Relaxed structures: P42/mnm CrO2(100) on Fm-3m Ni(110)

2 cells of CrO2(100) on 3 of Ni(110), with [010] along [1-1-2]; the film is strained by +3.1% and −3.6% in the plane and +0.3% along its normal. The learned potential PET-MAD placed the film on the substrate, for up to three pairs of terminations. DFT then relaxed up to 6 Å on each side of the interface, with the rest of the substrate held and the rest of the film rigid, and the same atoms of each slab alone.

The interface (12 Cr, 30 Ni and 24 O atoms), relaxed in r2SCAN+rVV10:
66
Lattice="2.4529 3.469 0 -4.9059 3.469 0 0 0 38.4" pbc="T T F"
Ni -1.226 1.734 6.65
Ni 1.226 1.735 6.65
Ni -1.226 5.204 6.65
Ni 0 0 7.877
Ni -2.453 3.469 7.877
Ni 0 3.469 7.877
Ni -1.226 1.734 9.103
Ni 1.227 1.734 9.103
Ni -1.226 5.204 9.103
Ni 0 0 10.33
Ni -2.453 3.469 10.33
Ni 0 3.469 10.33
Ni -1.226 1.734 11.556
Ni 1.226 1.735 11.556
Ni -1.226 5.204 11.556
Ni 0.003 0.004 12.79
Ni -2.453 3.471 12.779
Ni 0 3.468 12.776
Ni -1.224 1.739 13.995
Ni -3.68 5.2 14.003
Ni -1.225 5.207 13.988
Ni -2.452 3.468 15.239
Ni 0.003 3.481 15.224
Ni 2.451 3.467 15.253
Ni -1.218 1.709 16.439
Ni -1.239 5.215 16.435
Ni 1.231 1.771 16.453
Ni -0.007 3.489 17.647
Ni -2.461 3.469 17.659
Ni -4.88 3.474 17.762
O -1.157 2.761 18.972
O -3.662 4.169 19.07
Cr 0.492 2.305 20.107
Cr -1.973 4.027 20.224
O -2.657 5.64 20.814
O -0.205 3.931 20.859
O -0.232 1.278 21.422
O -2.672 3.016 21.463
Cr -1.937 1.439 22.337
Cr -4.413 3.184 22.316
O 1.225 3.33 23.126
O -1.231 5.066 23.123
O -1.222 2.469 23.677
O -3.679 4.208 23.672
Cr 0.493 2.296 24.532
Cr -1.961 4.035 24.528
O -0.246 3.856 25.387
O -2.699 5.59 25.387
O -0.246 1.254 25.852
O -2.699 2.988 25.852
Cr -1.956 1.436 26.724
Cr -4.409 3.171 26.724
O 1.239 3.353 27.596
O -1.214 5.088 27.596
O -1.214 2.486 28.061
O -3.667 4.221 28.061
Cr 0.497 2.304 28.933
Cr -1.957 4.038 28.933
O -0.246 3.856 29.805
O -2.699 5.59 29.805
O -0.246 1.254 30.27
O -2.699 2.988 30.27
Cr -1.956 1.436 31.142
Cr -4.409 3.171 31.142
O 1.239 3.353 32.014
O -1.214 5.088 32.014

The strained slab of P42/mnm CrO2(100) alone (12 Cr and 24 O atoms), relaxed in r2SCAN+rVV10:
36
Lattice="2.4529 3.469 0 -4.9059 3.469 0 0 0 25.92" pbc="T T F"
O -0.974 2.801 6.573
O -3.426 4.536 6.573
Cr 0.569 2.381 7.46
Cr -1.884 4.115 7.46
O -0.03 4.129 8.191
O -2.483 5.864 8.19
O -0.066 1.474 8.832
O -2.519 3.208 8.832
Cr -1.828 1.581 9.66
Cr -4.281 3.316 9.66
O 1.354 3.482 10.465
O -1.099 5.217 10.465
O -1.1 2.615 11.024
O -3.553 4.35 11.024
Cr 0.619 2.443 11.869
Cr -1.834 4.178 11.869
O -0.119 4.003 12.727
O -2.572 5.737 12.727
O -0.119 1.401 13.193
O -2.572 3.135 13.193
Cr -1.829 1.583 14.065
Cr -4.282 3.318 14.065
O 1.366 3.501 14.937
O -1.087 5.235 14.937
O -1.087 2.633 15.402
O -3.54 4.368 15.402
Cr 0.624 2.451 16.273
Cr -1.829 4.185 16.273
O -0.119 4.003 17.145
O -2.572 5.737 17.145
O -0.119 1.401 17.61
O -2.572 3.135 17.61
Cr -1.829 1.583 18.483
Cr -4.282 3.318 18.483
O 1.366 3.501 19.355
O -1.087 5.235 19.355
